Relaxed point defects in ScVO4 (I41/a)

Each is one defect in a periodic cell, named by the atoms that it adds and removes. Nearby atoms may have rearranged, and its site needn't be the most stable one. Unless it was free, the lattice is the bulk crystal's, which may come from another functional.

K in place of one Sc atom (KO64Sc15V16, charge -2), relaxed in r2SCAN:
96
Lattice="-9.7023 0 0 0 -9.7023 0 -4.8512 -4.8512 10.6206" pbc="T T T"
O -1.356 -6.679 0.212
O -8.344 -0.596 0.214
O -5.988 -6.855 0.481
O -8.636 -5.337 0.497
O -3.758 -5.269 0.459
O -5.943 -2.005 0.46
O -1.065 -1.937 0.498
O -3.713 -0.419 0.479
K -9.7 -8.489 1.325
Sc -4.849 -8.488 1.312
V -2.457 -6.052 1.312
V -7.265 -6.029 1.336
Sc -9.7 -3.638 1.337
Sc -4.849 -3.638 1.325
V -7.242 -1.221 1.314
V -2.436 -1.244 1.333
O -6.55 -9.553 2.15
O -3.15 -7.423 2.148
O -1.632 -4.775 2.167
O -6.483 -4.729 2.19
O -8.067 -2.499 2.168
O -3.218 -2.544 2.188
O -1.808 -9.846 2.433
O -7.892 -7.131 2.435
O -4.175 -9.625 3.143
O -5.524 -7.35 3.144
O -4.043 -4.838 3.083
O -5.656 -2.435 3.084
O -8.935 -4.76 3.158
O -10.467 -2.513 3.157
O -8.834 -9.774 3.279
O -10.567 -7.201 3.279
V -4.861 -10.917 4.017
Sc -7.266 -8.489 4.007
Sc -2.434 -8.485 4.005
V -4.838 -6.057 4.017
Sc -7.284 -3.639 3.954
Sc -2.418 -3.633 3.953
V -9.713 -10.959 4.092
V -9.692 -6.015 4.094
O -3.525 -11.685 4.818
O -6.175 -5.291 4.818
O -8.418 -11.779 4.934
O -6.149 -10.126 4.891
O -3.549 -6.851 4.891
O -10.986 -5.194 4.934
O -10.934 -10.062 4.976
O -8.467 -6.913 4.976
O -3.602 -9.291 5.745
O -6.097 -7.685 5.745
O -8.469 -4.478 5.747
O -3.633 -4.422 5.689
O -6.071 -2.853 5.69
O -10.938 -2.797 5.747
O -8.402 -9.305 5.825
O -10.999 -7.67 5.824
Sc -12.102 -10.898 6.638
Sc -7.258 -10.938 6.631
V -9.701 -8.488 6.638
V -4.849 -8.488 6.633
Sc -7.3 -6.081 6.639
Sc -12.142 -6.038 6.63
V -9.702 -3.636 6.635
V -4.851 -3.637 6.63
O -4.033 -12.041 7.443
O -5.67 -4.935 7.444
O -8.86 -12.105 7.522
O -5.652 -9.734 7.523
O -4.047 -7.241 7.522
O -10.543 -4.871 7.523
O -10.486 -9.708 7.578
O -8.918 -7.269 7.579
O -11.26 -12.054 8.335
O -6.425 -12.107 8.294
O -12.979 -4.869 8.293
O -8.144 -4.921 8.335
O -12.914 -9.788 8.377
O -6.489 -7.188 8.378
O -8.047 -9.813 8.45
O -11.357 -7.164 8.45
V -12.08 -13.349 9.175
V -7.324 -13.329 9.177
Sc -9.7 -10.919 9.315
Sc -4.848 -10.903 9.261
V -12.124 -8.501 9.253
V -7.281 -8.477 9.252
Sc -9.707 -6.055 9.314
Sc -4.854 -6.071 9.261
O -6.137 -14.205 9.991
O -13.267 -12.473 9.989
O -10.826 -14.106 10.111
O -8.579 -12.572 10.11
O -5.989 -9.162 10.127
O -13.417 -7.813 10.125
O -10.904 -9.294 10.187
O -8.501 -7.682 10.186

K in place of one Sc atom (KO64Sc15V16), loosely relaxed in r2SCAN:
96
Lattice="-9.7023 0 0 0 -9.7023 0 -4.8512 -4.8512 10.6206" pbc="T T T"
O -8.317 -0.603 0.097
O -1.325 -6.713 0.216
O -5.905 -1.999 0.439
O -6.101 -6.845 0.461
O -3.764 -5.297 0.492
O -1.025 -1.893 0.509
O -3.729 -0.411 0.513
O -8.572 -5.379 0.623
V -7.213 -1.17 1.234
K -9.766 -8.657 1.251
Sc -4.869 -8.48 1.312
V -2.412 -6.047 1.311
Sc -9.679 -3.563 1.345
Sc -4.792 -3.609 1.273
V -2.437 -1.238 1.33
V -7.22 -5.994 1.437
O -6.619 -9.484 2.115
O -1.577 -4.782 2.149
O -6.452 -4.645 2.151
O -3.185 -2.559 2.171
O -8.04 -2.369 2.161
O -2.976 -7.373 2.305
O -1.876 -9.853 2.484
O -8.198 -7.137 2.585
O -9.596 -6.869 2.885
O -5.735 -7.204 2.985
O -4.057 -4.822 3.092
O -5.592 -2.356 3.061
O -4.264 -9.546 3.184
O -8.784 -4.525 3.225
O -10.465 -2.502 3.157
O -8.904 -9.723 3.341
Sc -2.44 -3.632 3.905
Sc -7.156 -3.463 3.948
V -4.892 -6.039 3.981
V -9.717 -10.971 4.123
V -4.859 -10.885 4.076
Sc -2.55 -8.606 4.086
Sc -7.312 -8.546 4.085
V -9.437 -5.684 4.305
O -11.043 -5.356 4.739
O -3.498 -11.688 4.797
O -6.188 -5.25 4.794
O -6.199 -10.145 4.922
O -3.69 -6.917 4.89
O -8.416 -11.787 4.964
O -10.97 -10.142 5.019
O -8.423 -6.914 5.071
O -11.019 -7.705 5.699
O -6.12 -7.698 5.736
O -8.612 -4.552 5.742
O -3.605 -4.448 5.665
O -10.938 -2.913 5.743
O -6.038 -2.843 5.693
O -3.654 -9.365 5.762
O -8.431 -9.319 5.865
V -9.742 -8.482 6.624
V -4.895 -8.507 6.635
Sc -12.2 -6.11 6.611
V -4.827 -3.684 6.618
Sc -7.274 -10.95 6.669
Sc -12.116 -10.947 6.669
Sc -7.319 -6.104 6.691
V -9.766 -3.637 6.753
O -4.046 -12.076 7.437
O -5.679 -4.967 7.416
O -5.675 -9.742 7.546
O -4.056 -7.3 7.538
O -10.61 -4.958 7.488
O -8.86 -12.096 7.575
O -10.518 -9.7 7.573
O -8.961 -7.28 7.59
O -13.018 -4.884 8.243
O -11.234 -12.151 8.295
O -6.443 -12.116 8.305
O -8.222 -4.875 8.309
O -12.916 -9.867 8.418
O -11.385 -7.189 8.405
O -6.499 -7.21 8.366
O -8.055 -9.827 8.486
V -12.117 -13.401 9.174
V -7.378 -13.311 9.182
V -12.111 -8.541 9.229
Sc -4.866 -6.094 9.226
Sc -4.868 -10.95 9.253
Sc -9.703 -10.913 9.32
V -7.259 -8.502 9.268
Sc -9.729 -6.086 9.3
O -6.202 -4.543 9.927
O -13.291 -12.503 9.97
O -10.826 -14.112 10.113
O -5.959 -9.168 10.148
O -8.6 -12.558 10.186
O -10.862 -9.282 10.161
O -13.372 -7.879 10.159
O -8.457 -7.672 10.196

K in place of one Sc atom (KO64Sc15V16, charge +2), loosely relaxed in r2SCAN:
96
Lattice="-9.7023 0 0 0 -9.7023 0 -4.8512 -4.8512 10.6206" pbc="T T T"
O -8.416 -0.574 0.081
O -1.424 -6.677 0.194
O -3.732 -5.251 0.466
O -5.872 -1.982 0.463
O -1.018 -2.001 0.501
O -3.719 -0.4 0.496
O -6.114 -6.771 0.577
O -8.591 -5.619 0.695
V -7.478 -1.633 0.951
Sc -4.835 -8.513 1.236
K -9.797 -8.436 1.212
V -2.497 -6.085 1.329
Sc -4.712 -3.571 1.282
V -2.399 -1.269 1.278
Sc -9.736 -3.78 1.384
V -7.172 -5.94 1.599
O -6.667 -9.86 2.032
O -6.525 -4.437 1.973
O -3.253 -7.43 2.188
O -1.634 -4.86 2.221
O -3.16 -2.532 2.209
O -7.691 -8.938 2.322
O -8.307 -2.322 2.326
O -1.705 -9.944 2.44
O -4.261 -9.547 3.112
O -6.082 -7.057 3.052
O -8.698 -5.044 3.099
O -4.164 -4.856 3.064
O -5.651 -2.406 3.136
O -10.504 -7.254 3.248
O -8.671 -9.405 3.317
O -10.481 -2.72 3.26
V -9.681 -11.028 3.849
V -4.854 -10.885 4.026
Sc -2.455 -8.501 3.964
V -4.958 -6.018 4.031
Sc -2.51 -3.667 3.987
Sc -7.306 -3.538 4.014
V -9.751 -6.041 4.121
Sc -7.185 -8.403 4.415
O -8.428 -11.613 4.844
O -3.485 -11.621 4.785
O -10.739 -10.125 4.832
O -3.691 -6.892 4.835
O -6.225 -5.161 4.83
O -11.058 -5.219 4.891
O -6.073 -10.051 4.988
O -8.487 -6.882 5.012
O -3.713 -4.433 5.633
O -8.574 -4.357 5.703
O -6.093 -2.796 5.722
O -3.487 -9.269 5.772
O -11.008 -7.663 5.757
O -6.026 -7.52 5.83
O -10.971 -2.834 5.806
O -8.346 -9.243 5.944
Sc -12.068 -10.9 6.634
V -4.779 -8.476 6.632
V -9.7 -8.399 6.64
Sc -12.173 -6.028 6.632
V -4.86 -3.607 6.633
Sc -7.219 -10.877 6.696
Sc -7.363 -5.967 6.667
V -9.739 -3.579 6.732
O -4.012 -12.006 7.393
O -8.831 -11.979 7.501
O -5.582 -9.68 7.545
O -10.508 -9.632 7.541
O -10.608 -4.869 7.546
O -5.728 -4.892 7.455
O -4.027 -7.291 7.621
O -8.975 -7.165 7.589
O -13.043 -4.84 8.192
O -6.393 -12.078 8.322
O -11.208 -12.039 8.335
O -8.221 -4.785 8.283
O -6.535 -7.14 8.391
O -12.874 -9.807 8.482
O -7.979 -9.727 8.507
O -11.379 -7.119 8.464
V -12.063 -13.367 9.101
Sc -4.946 -5.964 9.146
V -7.359 -13.258 9.183
Sc -9.632 -10.87 9.247
V -11.989 -8.539 9.234
Sc -4.818 -10.939 9.261
V -7.17 -8.444 9.329
Sc -9.69 -6.004 9.296
O -13.276 -12.538 9.901
O -6.26 -14.237 10.006
O -10.845 -14.071 10.123
O -8.634 -12.531 10.128
O -10.699 -9.236 10.086
O -5.812 -9.17 10.139
O -8.399 -7.625 10.236
O -13.087 -7.922 10.49

K in place of one Sc atom (KO64Sc15V16, charge +1, atomic moments summing to 0.9 μB), loosely relaxed in r2SCAN:
96
Lattice="-9.7023 0 0 0 -9.7023 0 -4.8512 -4.8512 10.6206" pbc="T T T"
O -8.365 -0.602 0.134
O -1.318 -6.564 0.176
O -5.961 -2.005 0.425
O -6.1 -6.846 0.462
O -3.78 -5.269 0.509
O -1.072 -1.99 0.453
O -3.764 -0.433 0.5
O -8.558 -5.376 0.606
K -9.789 -8.594 1.239
V -7.239 -1.159 1.249
Sc -4.884 -8.49 1.306
V -2.444 -5.983 1.344
Sc -4.845 -3.588 1.303
V -2.455 -1.248 1.301
V -7.226 -5.999 1.438
Sc -9.65 -3.564 1.393
O -6.616 -9.475 2.119
O -1.584 -4.756 2.185
O -6.465 -4.655 2.166
O -3.201 -2.553 2.164
O -8.046 -2.368 2.183
O -2.914 -7.37 2.275
O -1.864 -9.865 2.433
O -8.224 -7.125 2.595
O -9.597 -6.849 2.878
O -5.716 -7.209 2.991
O -4.056 -4.837 3.092
O -5.595 -2.357 3.063
O -4.233 -9.536 3.163
O -8.785 -4.524 3.239
O -10.474 -2.495 3.153
O -8.909 -9.711 3.31
Sc -2.442 -3.622 3.918
V -4.898 -6.042 3.998
Sc -7.152 -3.472 3.968
V -9.695 -10.967 4.103
V -4.835 -10.876 4.053
Sc -2.513 -8.605 4.081
Sc -7.302 -8.543 4.074
V -9.444 -5.684 4.317
O -11.05 -5.353 4.743
O -3.488 -11.682 4.792
O -6.197 -5.256 4.813
O -6.165 -10.143 4.914
O -3.677 -6.928 4.872
O -8.395 -11.774 4.952
O -10.945 -10.136 5
O -8.442 -6.92 5.077
O -11.01 -7.706 5.697
O -6.123 -7.695 5.734
O -8.602 -4.546 5.748
O -3.623 -4.457 5.676
O -10.927 -2.91 5.746
O -6.024 -2.854 5.713
O -3.622 -9.364 5.753
O -8.4 -9.322 5.861
Sc -12.092 -10.941 6.644
V -9.722 -8.487 6.607
V -4.883 -8.515 6.609
Sc -12.201 -6.118 6.603
V -4.829 -3.699 6.649
Sc -7.252 -10.959 6.653
Sc -7.322 -6.104 6.682
V -9.762 -3.639 6.755
O -4.014 -12.078 7.432
O -5.695 -4.982 7.446
O -5.654 -9.745 7.538
O -4.08 -7.297 7.524
O -10.614 -4.961 7.485
O -8.843 -12.101 7.573
O -10.473 -9.711 7.562
O -8.954 -7.299 7.603
O -11.225 -12.142 8.299
O -6.419 -12.127 8.309
O -13.028 -4.886 8.252
O -8.226 -4.895 8.316
O -12.878 -9.85 8.402
O -6.512 -7.261 8.389
O -11.402 -7.198 8.405
O -8.035 -9.827 8.512
V -12.116 -13.396 9.164
V -7.384 -13.318 9.169
Sc -4.792 -10.97 9.178
Sc -4.863 -6.1 9.239
Sc -9.729 -10.927 9.317
V -12.118 -8.529 9.25
V -7.304 -8.494 9.291
Sc -9.755 -6.073 9.291
O -6.237 -14.241 9.973
O -13.282 -12.507 9.98
O -10.843 -14.114 10.111
O -13.431 -7.884 10.148
O -8.576 -12.544 10.191
O -10.862 -9.281 10.167
O -5.96 -9.264 10.216
O -8.502 -7.681 10.193

K in place of one Sc atom (KO128Sc31V32, charge -1, atomic moments summing to 0.9 μB), relaxed in r2SCAN:
192
Lattice="9.7023 9.7023 0 -9.7023 9.7023 0 0 9.7023 10.6206" pbc="T T T"
O -1.365 3.034 0.228
O -8.337 9.099 0.23
O -3.761 4.43 0.449
O 3.685 7.683 0.447
O -3.677 9.29 0.432
O 1.139 9.276 0.448
O 3.675 12.538 0.429
O -1.143 12.551 0.446
O -3.689 14.144 0.45
O 1.09 4.403 0.483
O -5.943 7.702 0.45
O -1.151 7.719 0.456
O 5.967 9.268 0.484
O -5.966 12.564 0.484
O 1.147 14.107 0.459
O -1.088 17.429 0.483
K 0 1.215 1.328
V 2.45 3.685 1.332
Sc -4.854 6.065 1.321
Sc -0.002 6.053 1.347
V -7.234 8.467 1.331
V -2.43 8.495 1.331
V 2.418 8.487 1.321
Sc -4.865 10.921 1.319
Sc -0.001 10.915 1.331
Sc 4.863 10.909 1.316
V -2.42 13.341 1.321
V 2.428 13.332 1.33
V 7.231 13.369 1.328
Sc -4.85 15.768 1.34
Sc 0.001 15.777 1.344
V -2.446 18.15 1.332
O -1.646 4.948 2.177
O -3.228 7.227 2.204
O 1.629 7.243 2.226
O -6.518 9.829 2.175
O -1.64 9.768 2.206
O 3.188 9.768 2.188
O 6.521 12.004 2.171
O -3.189 12.061 2.191
O 1.642 12.059 2.207
O -1.63 14.587 2.224
O 3.227 14.602 2.203
O -6.489 14.681 2.208
O -3.211 16.857 2.207
O 1.646 16.882 2.177
O -7.888 12.285 2.425
O -1.812 19.254 2.427
O -0.805 7.239 3.103
O 4.065 7.247 3.108
O -4.064 9.742 3.079
O 0.781 9.76 3.098
O -0.779 12.073 3.097
O 4.068 12.091 3.079
O -4.064 14.588 3.108
O 0.806 14.594 3.101
O 5.66 14.596 3.088
O 4.044 16.941 3.091
O 0.759 4.969 3.154
O 5.534 9.787 3.164
O -5.536 12.049 3.162
O -0.76 16.864 3.155
O 8.83 12.22 3.278
O 0.872 19.313 3.276
Sc -2.421 6.067 3.982
V -4.853 8.493 3.98
V -0.008 8.498 3.986
Sc -2.426 10.92 3.968
Sc 2.429 10.912 3.969
V -4.826 13.342 4.033
V 0.01 13.337 3.985
V 4.854 13.343 3.978
Sc -7.277 15.768 3.988
Sc -2.426 15.767 3.987
Sc 2.422 15.766 3.98
V -4.877 18.195 4.036
Sc -2.436 20.618 4.024
Sc 2.434 20.617 4.022
V -0.02 18.138 4.09
V 0.019 23.099 4.089
O -1.297 9.281 4.835
O 1.298 12.55 4.832
O 1.248 7.687 4.873
O 3.519 9.27 4.883
O -3.521 12.561 4.88
O 6.125 12.56 4.855
O -6.131 14.127 4.876
O -1.248 14.145 4.873
O 3.59 14.142 4.856
O -3.572 17.406 4.876
O 6.112 17.392 4.856
O 3.578 18.975 4.857
O 8.442 14.214 4.957
O 1.259 17.319 4.956
O -1.258 19.016 4.965
O 1.256 22.219 4.963
O -3.607 10.121 5.72
O 1.237 10.129 5.715
O -1.24 11.7 5.715
O 3.605 11.709 5.722
O -3.595 14.97 5.749
O -1.283 6.889 5.769
O -6.083 11.704 5.767
O 1.281 14.94 5.767
O -8.436 14.958 5.758
O 6.11 14.975 5.75
O -6.112 16.561 5.751
O -1.27 16.574 5.76
O 3.589 16.556 5.752
O -3.624 19.828 5.769
O 1.293 19.806 5.816
O -1.299 21.426 5.818
Sc 2.404 8.49 6.628
V -0.002 10.913 6.63
Sc -2.407 13.339 6.625
Sc 2.445 13.337 6.623
V -4.855 15.764 6.637
V 0.018 15.777 6.615
V 4.849 15.764 6.636
V 9.681 15.752 6.617
Sc 7.255 18.195 6.626
V -0.004 20.614 6.649
Sc 2.424 23.022 6.649
V 4.835 10.934 6.663
Sc 7.277 13.36 6.652
Sc -2.43 18.208 6.65
Sc 2.421 18.17 6.651
V 4.862 20.596 6.66
O -0.812 9.617 7.462
O -4.044 12.181 7.518
O 0.81 12.21 7.459
O -5.645 14.505 7.528
O -0.786 14.533 7.51
O 4.062 14.505 7.523
O -8.917 16.996 7.511
O -4.063 17.022 7.529
O 5.638 17.024 7.523
O -5.662 19.348 7.521
O 4.024 19.334 7.508
O -4.027 21.898 7.51
O 0.79 17.011 7.555
O -0.789 19.374 7.562
O 0.783 21.854 7.562
O -0.794 24.22 7.556
O 1.598 9.657 8.314
O -1.602 12.171 8.312
O 3.297 12.174 8.321
O 6.404 19.356 8.323
O -3.209 14.488 8.406
O 1.648 14.495 8.423
O 6.477 14.506 8.422
O -6.497 17.042 8.405
O 3.223 17.025 8.421
O 8.055 17.037 8.421
O -1.649 17.088 8.395
O 1.635 19.323 8.445
O -3.231 19.367 8.408
O -1.638 21.91 8.443
O 3.228 21.865 8.405
O 1.644 24.14 8.393
V -2.479 10.934 9.186
V 2.476 10.895 9.186
V -7.278 15.736 9.248
Sc -0.005 8.477 9.255
Sc -4.85 13.337 9.288
Sc 0.008 13.349 9.251
V -2.431 15.792 9.251
V 2.426 15.765 9.304
Sc -4.857 18.195 9.289
Sc -0.004 18.19 9.305
Sc 4.851 18.194 9.293
V -2.421 20.625 9.295
V 2.42 20.61 9.293
Sc -4.851 23.04 9.294
Sc 0.001 23.043 9.306
V -2.426 25.47 9.302
O 1.302 11.787 10.002
O 8.398 19.747 10.004
O -1.132 15.078 10.124
O -5.953 19.86 10.125
O 5.954 21.378 10.125
O 1.129 26.152 10.121
O 3.682 14.958 10.187
O -3.676 16.559 10.172
O 1.17 16.554 10.2
O 6.021 16.574 10.188
O -1.158 19.834 10.182
O 3.68 19.81 10.174
O -3.68 21.424 10.177
O 1.158 21.397 10.184
O -1.173 24.68 10.199
O 3.674 24.677 10.17
